Relaxed structures from a DFT study of N at the asymmetric 104° grain boundary (2 -3 5)/(-1 0 -1) in MnP-type NiSi

They can include metastable forms and reference structures, such as a clean host or a free molecule. Learned potentials proposed many of the starting structures, and made any amorphous part.

A form of the boundary (N8Ni160Si160), relaxed in r2SCAN:
328
Lattice="8.2657 0 0.0099 -1.4951 15.2944 -0.007 -1.6608 7.6853 30.6883" pbc="T T T"
Si 2.757 13.988 0.022
Si 3.792 9.496 0.304
Ni 6.923 11.555 0.316
Ni 2.84 11.613 0.353
Si -0.269 15.301 0.497
Ni 0.691 13.203 0.58
Ni 4.849 13.27 0.654
Si 0.907 8.207 0.788
Si 1.905 3.707 0.851
Ni 0.964 5.827 0.906
Ni 5.05 5.774 0.882
Si 0.788 10.836 0.861
Ni 7.124 7.422 1.265
Ni 3.022 7.487 1.262
Si 7.346 2.378 1.397
Si 7.156 5.022 1.418
Si 6.199 9.546 1.365
Ni 1.772 15.261 1.725
Ni 5.944 15.327 1.742
Si -1.342 13.244 1.806
Si 4.344 3.712 1.905
Ni 5.273 1.618 1.968
Ni 1.219 1.695 1.98
Si 4.051 11.944 2.375
Si 3.885 14.575 2.421
Si 5.106 7.435 2.454
Ni -0.01 9.499 2.545
Ni 4.191 9.547 2.602
Si 1.078 13.238 2.834
Si 2.22 6.16 2.925
Ni 2.022 11.137 2.914
Ni 6.177 11.232 2.902
Ni 6.396 3.651 3.125
Ni 2.318 3.79 3.103
Si 2.144 8.798 3.141
Si 3.257 1.663 3.234
Ni 0.148 5.406 3.364
Ni 4.351 5.398 3.39
Si 0.286 3.087 3.615
Si -0.71 7.518 3.559
Si -1.123 15.633 3.705
Si -0.046 11.122 4.101
Ni -0.947 13.291 4.066
Ni 3.047 13.248 4.192
Si 5.588 1.669 4.273
Ni 1.021 14.939 4.325
Ni 5.12 14.873 4.479
Si 6.366 5.37 4.569
Ni 5.555 7.538 4.711
Si 5.482 9.897 4.664
Si 5.199 12.515 4.652
Ni 1.371 7.416 4.761
Si 3.515 4.045 5.106
Si 3.495 6.734 5.082
Ni 7.651 1.893 5.21
Ni -0.699 9.088 5.216
Ni 3.44 9.061 5.264
Si 2.458 11.204 5.256
Ni 3.619 1.71 5.571
Si 0.417 5.406 5.648
Ni 5.63 3.425 5.688
Ni 1.451 3.365 5.789
Si 0.838 13.112 5.804
Si 2.804 14.85 5.822
Si -0.028 16.414 5.779
Ni 0.393 11.022 6.366
Ni 4.514 11.102 6.387
Ni 6.745 12.501 6.357
Si 1.474 9.051 6.494
Si 5.97 14.546 6.615
Ni 2.486 5.489 6.651
Ni 4.373 16.209 6.679
Ni 6.656 5.459 6.804
Si 7.633 3.356 6.943
Si 6.792 7.748 6.899
Ni 4.64 7.088 7.022
Ni 0.67 7.064 7.155
Si 6.582 10.266 7.154
N 1.788 14.011 7.172
N -0.725 15.487 7.178
Si 4.565 4.674 7.32
Si 4.062 9.276 7.778
Si 2.566 17.023 7.904
Si 5.24 12.58 8.042
Si 1.961 3.86 8.176
Si 0.538 14.765 8.166
Si 6.253 16.445 8.158
Si 2.894 6.844 8.384
Si 1.222 10.883 8.471
Si 2.932 13.491 8.571
Ni -0.853 11.772 8.708
Ni 4.789 14.747 8.743
Ni 3.404 11.344 8.821
Ni 6.069 8.7 8.885
Ni 2.065 8.88 8.942
N 1.337 16.096 8.889
Si 7.141 4.993 8.967
Ni 0.024 3.056 9.121
Ni 3.975 3.525 9.106
Si -0.041 7.91 9.07
Ni 0.996 5.768 9.24
Ni 5.083 5.936 9.194
N 0.021 13.552 9.202
Ni 4.414 17.18 9.33
Ni 1.458 12.641 10.19
Ni 2.771 15.559 10.204
Ni 5.416 12.681 10.313
Si 0.591 16.902 10.317
Ni 4.197 9.613 10.409
Ni 0.127 9.824 10.35
Si 6.276 10.575 10.402
Ni -1.61 16.105 10.393
Si -0.973 13.904 10.543
Ni 1.807 3.821 10.595
Ni 5.886 3.954 10.612
Ni 7.133 6.683 10.592
Ni 2.943 6.94 10.623
Si 5.103 7.607 10.763
Si 3.811 4.869 10.858
Si 4.74 14.934 11.048
Si 3.405 11.771 11.092
Si 2.098 8.974 11.249
Si -0.464 2.939 11.354
Si 0.941 5.906 11.435
Si 3.705 17.308 11.634
Si 2.31 14.102 11.8
Si 1.024 11.211 11.949
Si -0.219 8.197 12.048
Si 6.804 5.154 12.217
Si 6.4 12.376 12.417
Si -0.501 15.546 12.382
Ni 1.639 16.375 12.47
Si 5.129 9.417 12.573
Ni 0.221 13.341 12.562
Ni 4.338 13.275 12.644
Si 2.633 3.324 12.661
Ni -1.028 10.278 12.713
Ni 5.672 16.416 12.671
Si 3.888 6.47 12.773
Ni 3.067 10.306 12.824
Ni 0.564 4.251 12.938
Ni 4.69 4.309 12.898
Ni 6.022 7.313 12.9
Ni 1.814 7.388 12.931
Ni -1.783 14.192 13.994
Ni -0.369 17.287 13.996
Ni 3.674 17.309 13.996
Ni 2.316 14.221 14.057
Ni 1.021 11.238 14.21
Ni 5.221 11.185 14.15
Si 4.426 15.133 14.191
Si 5.794 18.24 14.222
Ni 2.616 5.193 14.282
Ni -0.235 8.212 14.34
Ni 3.949 8.234 14.295
Si 3.156 12.092 14.328
Ni 6.678 5.197 14.41
Si 0.558 6.057 14.526
Si 1.872 9.113 14.505
Si 0.237 13.354 14.845
Si 1.639 16.38 14.783
Si -1.009 10.338 15.002
Si 4.61 4.24 15.122
Si 5.966 7.335 15.168
Si -0.819 15.634 15.518
Si 0.537 18.729 15.564
Si 6.156 12.631 15.684
Si 4.91 9.615 15.841
Si 3.507 6.589 15.903
Si 3.275 13.856 16.181
Si 4.589 16.912 16.16
Ni 5.382 14.757 16.346
Ni -1.532 17.772 16.276
Si 1.991 10.878 16.358
Ni 1.198 14.735 16.391
Ni 2.53 17.776 16.404
Si -0.647 4.729 16.464
Si 0.721 7.836 16.495
Ni 4.126 11.731 16.476
Ni -0.074 11.784 16.536
Ni 2.831 8.749 16.628
Ni 1.472 5.66 16.69
Ni 5.516 5.682 16.69
Ni -1.336 8.777 16.682
Ni 4.583 18.718 17.748
Ni 3.333 15.581 17.755
Ni -0.875 15.656 17.786
Ni 0.457 18.66 17.788
Ni 2.079 12.663 17.862
Si 1.259 16.499 17.913
Ni -0.526 6.553 18.015
Ni 0.808 9.695 18.042
Ni 6.175 12.691 17.973
Si 2.514 19.646 18.025
Ni 4.926 9.628 18.124
Si 0.018 13.552 18.113
Ni 3.507 6.594 18.216
Si 5.648 7.424 18.304
Si -1.253 10.593 18.269
Si -1.657 17.815 18.469
Si 5.366 14.772 18.638
Si 4.123 11.758 18.737
Si 2.837 8.867 18.886
Si 1.441 5.661 19.052
Si 4.205 17.063 19.251
Si 5.61 20.03 19.332
Si 3.048 13.996 19.437
Si 0.407 8.035 19.637
Si 1.741 11.198 19.594
Si 1.336 18.1 19.827
Si 0.043 15.362 19.923
Si 6.119 9.066 20.143
Ni 2.203 16.03 20.063
Ni -1.986 16.287 20.094
Ni -0.739 19.015 20.074
Ni 3.34 19.148 20.091
Ni 6.757 6.864 20.293
Si -1.129 12.394 20.284
Ni 5.019 13.145 20.336
Ni 0.949 13.356 20.277
Si 4.555 6.067 20.369
Ni -0.269 10.288 20.373
Ni 2.375 7.41 20.482
Ni 3.689 10.329 20.496
Ni 0.732 5.789 21.356
Ni 4.151 17.201 21.446
N 5.126 9.417 21.484
Ni 0.064 17.033 21.492
Si 5.188 15.059 21.616
Ni 1.172 19.444 21.58
Ni 5.122 19.914 21.565
Ni 3.082 14.089 21.744
Si -1.994 17.977 21.718
N 3.81 6.874 21.797
Ni -0.922 14.269 21.801
Ni 0.358 8.223 21.943
Ni 1.743 11.625 21.865
Ni 6 11.197 21.978
Si 2.215 9.479 22.115
Si 3.925 12.087 22.215
Si 2.253 16.125 22.302
Si -1.106 6.524 22.528
Si 4.609 8.204 22.52
Si 3.186 19.109 22.51
Si -0.093 10.389 22.644
Si 2.581 5.946 22.781
Si 1.085 13.693 22.908
Si 0.581 18.295 23.366
N 5.871 7.482 23.508
N 3.358 8.959 23.514
Si -1.435 12.703 23.532
Ni 4.476 15.906 23.531
Ni 0.506 15.881 23.664
Si -2.486 19.613 23.743
Si -1.645 15.221 23.787
Ni -1.509 17.511 23.882
Ni 0.774 6.761 24.007
Ni 2.661 17.481 24.035
Si -0.824 8.424 24.07
Si 3.673 13.919 24.192
Ni -1.599 10.469 24.329
Ni 0.632 11.867 24.299
Ni 4.754 11.947 24.32
Si 5.175 6.555 24.907
Si 2.343 8.12 24.864
Si 4.309 9.857 24.882
Ni 3.696 19.604 24.897
Si 4.73 17.563 25.037
Ni -0.483 19.545 24.998
Ni 1.528 21.259 25.115
Si 2.688 11.765 25.43
Ni 1.707 13.908 25.422
Ni 5.846 13.882 25.47
Ni -2.504 21.077 25.476
Si 1.651 16.235 25.604
Si 1.631 18.924 25.58
Ni 3.775 15.553 25.924
Si -0.052 10.454 26.033
Si -0.335 13.072 26.022
Ni -0.409 15.431 25.975
Si -1.22 17.599 26.117
Ni 0.027 8.097 26.207
Ni 4.126 8.03 26.361
Si -0.441 21.3 26.413
Ni 2.1 9.721 26.494
Ni 6.094 9.678 26.62
Si 5.193 11.847 26.585
Si 6.27 7.337 26.981
Si 5.857 15.451 27.126
Si 4.861 19.882 27.071
Ni 0.796 17.571 27.296
Ni 4.999 17.563 27.322
Si 3.003 14.172 27.545
Si 1.89 21.306 27.452
Ni 2.829 19.179 27.583
Ni -1.249 19.318 27.56
Ni -1.031 11.737 27.784
Ni 3.124 11.833 27.772
Si 2.927 16.809 27.76
Si 4.068 9.731 27.851
Ni 0.956 13.422 28.084
Ni 5.157 13.47 28.141
Si 0.041 15.534 28.231
Si 1.261 8.394 28.265
Si 1.095 11.025 28.311
Ni 3.928 21.275 28.706
Ni -0.126 21.351 28.718
Si 0.803 19.257 28.781
Ni -0.798 7.642 28.944
Si -1.777 9.725 28.87
Ni 3.375 7.708 28.961
Si -1.053 13.423 29.321
Si -2.009 17.948 29.268
Si -2.199 20.591 29.289
Ni -1.977 15.548 29.421
Ni 2.125 15.482 29.424
Si 4.359 12.133 29.825
Ni 4.182 17.142 29.779
Ni 0.097 17.195 29.804
Si 3.241 19.262 29.835
Si 4.24 14.762 29.898
Ni 0.297 9.699 30.032
Ni 4.456 9.767 30.106
Si 5.415 7.668 30.189
Ni 2.307 11.357 30.333
Ni -1.776 11.415 30.369
Si 1.355 13.473 30.382
Si 2.389 8.982 30.663

A form of the boundary (N8Ni160Si160), relaxed in r2SCAN:
328
Lattice="8.2657 0 0.0072 -1.4951 15.2944 -0.0036 -1.6944 7.7915 30.7874" pbc="T T T"
Si 2.755 13.988 0.034
Si 3.795 9.493 0.303
Ni 6.93 11.55 0.319
Ni 2.851 11.613 0.356
Si -0.273 15.294 0.504
Ni 0.697 13.197 0.592
Ni 4.851 13.278 0.65
Si 1.892 3.704 0.85
Si 0.91 8.206 0.786
Ni 0.96 5.827 0.904
Ni 5.044 5.776 0.892
Si 0.796 10.831 0.853
Ni 7.123 7.427 1.271
Ni 3.024 7.481 1.27
Si 7.335 2.383 1.39
Si 7.153 5.029 1.413
Si 6.205 9.547 1.371
Ni 1.769 15.272 1.708
Ni 5.939 15.332 1.737
Si -1.34 13.247 1.798
Si 4.321 3.719 1.903
Ni 5.265 1.628 1.961
Ni 1.203 1.694 1.986
Si 4.072 11.954 2.379
Si 3.884 14.59 2.431
Si 5.105 7.44 2.469
Ni 0.003 9.501 2.549
Ni 4.194 9.556 2.598
Si 2.197 6.17 2.934
Ni 2.03 11.151 2.892
Ni 6.199 11.226 2.914
Si 1.095 13.26 2.856
Ni 6.371 3.667 3.114
Ni 2.288 3.797 3.11
Si 2.153 8.801 3.142
Si 3.247 1.682 3.198
Ni 0.132 5.408 3.368
Ni 4.321 5.405 3.396
Si 0.253 3.079 3.626
Si -0.72 7.531 3.573
Si -1.156 15.657 3.71
Si -0.012 11.134 4.102
Ni -0.97 13.301 4.055
Ni 3.085 13.269 4.189
Si 5.57 1.687 4.265
Ni 0.984 15.003 4.263
Si 6.348 5.381 4.55
Ni 5.115 14.904 4.491
Si 5.207 12.517 4.647
Ni 5.545 7.535 4.735
Si 5.483 9.891 4.679
Ni 1.357 7.438 4.772
Si 3.464 4.084 5.126
Si 3.474 6.723 5.106
Ni 7.617 1.887 5.244
Ni -0.69 9.106 5.237
Si 2.466 11.122 5.18
Ni 3.444 9.036 5.288
Ni 3.57 1.726 5.509
Ni 5.579 3.452 5.684
Si 0.382 5.446 5.653
Ni 1.396 3.392 5.807
Si 0.566 13.228 5.788
Si -0.062 16.429 5.796
Si 2.781 14.817 5.872
Ni 0.391 11.088 6.362
Ni 4.539 11.104 6.39
Ni 6.64 12.606 6.434
Si 1.457 9.083 6.522
Ni 2.432 5.517 6.705
Si 5.893 14.679 6.687
Ni 6.61 5.522 6.783
Ni 4.279 16.326 6.757
Si 7.55 3.385 6.939
Si 6.742 7.831 6.94
Ni 2.667 12.541 6.876
Ni 4.611 7.13 7.046
N 1.55 14.112 6.994
Si 6.586 10.355 7.127
Ni 0.602 7.108 7.161
Si 4.53 4.741 7.322
N -0.7 15.551 7.256
Si 2.243 17.11 7.725
Si 4.051 9.309 7.822
Si 4.944 12.827 8.013
Si 1.747 3.892 8.205
Si 0.581 14.741 8.226
Si 6.396 16.452 8.282
Si 2.871 6.933 8.406
Si 1.31 11.081 8.465
Ni -0.851 11.811 8.709
Ni 6.097 8.879 8.93
Ni 3.477 11.364 8.873
Ni 4.812 15.056 8.894
N 1.388 16.074 8.929
Si 7.121 5.193 8.952
Ni 2.034 8.98 8.959
Ni 3.848 3.52 9.077
Si -0.055 8.021 9.087
Si 4.224 17.374 9.135
Ni -0.317 3.115 9.18
N 0.008 13.558 9.248
Ni 0.99 5.879 9.263
Ni 5 5.929 9.251
Ni 1.316 12.624 10.342
Ni 5.338 12.834 10.298
Ni 0.109 9.935 10.369
Si 6.244 10.73 10.441
Ni 2.82 15.998 10.405
Si 0.677 16.913 10.41
Ni 4.19 9.692 10.459
Ni -1.491 16.171 10.524
Ni 1.675 3.821 10.566
Ni 5.836 3.9 10.559
Ni 7.098 6.795 10.61
Si -0.976 13.97 10.584
Ni 2.923 6.983 10.651
Si 5.073 7.684 10.757
Si 3.717 4.862 10.851
Si 3.338 11.882 11.078
Si 4.722 15.024 11.159
Si 2.088 9.042 11.268
Si 0.895 5.969 11.449
Si -0.502 2.967 11.452
Si 2.284 14.212 11.78
Si 3.711 17.431 11.93
Si 1.02 11.245 12.029
Si -0.246 8.305 12.061
Si 6.726 5.207 12.177
Si 6.342 12.472 12.428
Si -0.488 15.584 12.51
Si 5.125 9.49 12.594
Ni 0.184 13.393 12.635
Ni 1.629 16.437 12.642
Si 2.532 3.371 12.667
Ni -1.046 10.388 12.746
Ni 4.288 13.343 12.698
Si 3.862 6.504 12.775
Ni 3.066 10.386 12.848
Ni 5.681 16.463 12.78
Ni 4.622 4.308 12.885
Ni 1.787 7.444 12.937
Ni 5.992 7.374 12.907
Ni 0.49 4.324 12.958
Ni -1.803 14.254 14.075
Ni 2.29 14.281 14.097
Ni -0.375 17.36 14.1
Ni 5.199 11.257 14.184
Ni 3.696 17.389 14.188
Ni 2.56 5.235 14.282
Ni -0.254 8.301 14.347
Ni 3.936 8.286 14.303
Ni 1.003 11.289 14.273
Si 4.401 15.179 14.28
Si 5.815 18.311 14.34
Ni 6.612 5.242 14.385
Si 3.13 12.159 14.377
Si 0.49 6.133 14.493
Si 1.872 9.168 14.533
Si 0.225 13.409 14.919
Si 1.634 16.437 14.912
Si -1.042 10.409 15.041
Si 4.556 4.284 15.128
Si 5.954 7.39 15.172
Si -0.851 15.691 15.615
Si 6.145 12.673 15.746
Si 0.548 18.797 15.658
Si 3.47 6.644 15.874
Si 4.878 9.673 15.868
Si 3.231 13.913 16.254
Si 4.613 16.949 16.293
Si -0.711 4.77 16.446
Si 1.973 10.922 16.409
Ni 5.357 14.781 16.439
Ni -1.509 17.839 16.401
Si 0.702 7.902 16.506
Ni 4.1 11.792 16.513
Ni 1.167 14.796 16.483
Ni 2.543 17.847 16.504
Ni 1.407 5.692 16.598
Ni -0.096 11.824 16.602
Ni 5.478 5.721 16.687
Ni -1.36 8.827 16.704
Ni 2.814 8.8 16.689
Ni 3.316 15.637 17.849
Ni 4.613 18.758 17.829
Ni 2.037 12.695 17.938
Ni -0.889 15.708 17.88
Ni 0.481 18.774 17.901
Ni -0.578 6.618 18.007
Ni 6.149 12.694 18.04
Si 1.241 16.577 18.011
Ni 3.474 6.644 18.144
Ni 0.815 9.739 18.089
Si 2.571 19.71 18.119
Ni 4.919 9.688 18.152
Si -0.022 13.591 18.193
Si 5.591 7.497 18.277
Si -1.239 10.609 18.359
Si -1.623 17.874 18.609
Si 5.349 14.777 18.725
Si 4.083 11.837 18.757
Si 1.392 5.651 18.857
Si 2.819 8.869 19.006
Si 4.208 17.112 19.338
Si 5.606 20.114 19.334
Si 3.015 14.039 19.518
Si 0.381 8.058 19.628
Si 1.765 11.199 19.708
Si 1.386 18.22 19.935
Si 0.03 15.397 20.029
Ni 2.18 16.099 20.135
Si 6.079 9.111 20.202
Ni -1.995 16.286 20.177
Ni -0.733 19.181 20.227
Ni 3.428 19.261 20.221
Ni 6.594 6.911 20.263
Si -1.141 12.351 20.345
Ni 0.913 13.389 20.327
Si 4.426 6.169 20.376
Ni 2.283 7.083 20.381
Ni 3.787 10.457 20.445
Ni 4.994 13.147 20.417
Ni -0.234 10.248 20.488
N 5.095 9.524 21.538
Ni 0.103 17.153 21.535
Ni 4.113 17.202 21.524
Ni 5.421 19.966 21.606
Si 0.879 5.707 21.651
Si 5.158 15.06 21.7
Ni 1.255 19.561 21.709
Ni 3.07 14.101 21.828
Si -2.018 17.888 21.834
N 3.715 7.007 21.857
Ni 0.291 8.025 21.892
Ni 1.626 11.718 21.914
Ni -0.994 14.203 21.857
Ni 5.954 11.271 22.077
Si 3.793 12 22.322
Si 2.232 16.149 22.38
Si -1.293 6.63 22.504
Si 4.522 8.34 22.56
Si 3.357 19.189 22.581
Si 0.159 10.255 22.774
Si 1.052 13.773 22.965
Si 2.86 5.971 23.062
N 5.803 7.531 23.531
Si 0.573 18.34 23.465
Ni 4.501 15.973 23.625
Si -1.482 12.726 23.66
Ni 0.493 15.951 23.741
N 3.553 8.97 23.792
Si -1.639 15.25 23.846
Si -2.447 19.696 23.847
Ni 2.436 10.54 23.91
Ni 0.824 6.756 24.029
Ni -1.507 17.559 24.003
Si -0.789 8.402 24.099
Ni 2.671 17.564 24.082
Si 3.646 13.998 24.264
Ni -1.537 10.475 24.352
Ni 0.564 11.977 24.397
Ni 4.713 11.993 24.425
Si 2.322 8.264 24.915
Si 5.165 6.653 24.991
Si 4.537 9.853 24.999
Ni 3.707 19.689 24.979
Si 4.721 17.635 25.133
Ni -0.476 19.629 25.102
Ni 1.533 21.355 25.277
Ni 1.659 14.045 25.498
Ni 5.793 13.976 25.55
Ni -2.514 21.194 25.543
Si 2.637 11.959 25.607
Si 1.629 16.358 25.681
Si 1.639 18.997 25.66
Ni 3.746 15.644 26.014
Si -0.104 10.564 26.14
Si -0.38 13.191 26.107
Ni -0.442 15.547 26.052
Si -1.245 17.7 26.237
Ni -0.012 8.177 26.295
Ni 4.119 8.078 26.524
Si -0.467 21.394 26.521
Ni 2.018 9.813 26.598
Ni 6.073 9.781 26.731
Si 5.115 11.948 26.685
Si 6.259 7.425 27.077
Si 5.823 15.55 27.214
Si 4.85 20.002 27.161
Ni 0.782 17.676 27.39
Ni 4.971 17.674 27.419
Si 2.951 14.28 27.645
Si 1.857 21.399 27.589
Ni 2.815 19.284 27.677
Ni -1.268 19.415 27.673
Si 4.008 9.821 27.931
Ni -1.096 11.855 27.872
Ni 3.073 11.93 27.894
Si 2.906 16.911 27.853
Ni 0.909 13.525 28.189
Ni 5.1 13.581 28.238
Si -0.002 15.641 28.318
Si 1.219 8.491 28.355
Si 1.032 11.128 28.407
Ni 3.9 21.387 28.801
Ni -0.162 21.454 28.825
Si 0.783 19.362 28.883
Ni -0.836 7.749 29.049
Si -1.822 9.834 28.981
Ni 3.334 7.809 29.078
Si -1.102 13.534 29.415
Si -2.05 18.052 29.374
Si -2.232 20.699 29.396
Ni 2.079 15.6 29.516
Ni -2.02 15.655 29.515
Si 4.308 12.25 29.933
Ni 0.06 17.305 29.894
Ni 4.144 17.254 29.882
Si 3.211 19.377 29.936
Si 4.193 14.875 30.001
Ni 0.252 9.803 30.137
Ni 4.406 9.884 30.195
Si 5.377 7.787 30.282
Ni 2.252 11.469 30.43
Ni -1.827 11.532 30.467
Si 1.308 13.588 30.484
Si 2.348 9.093 30.752
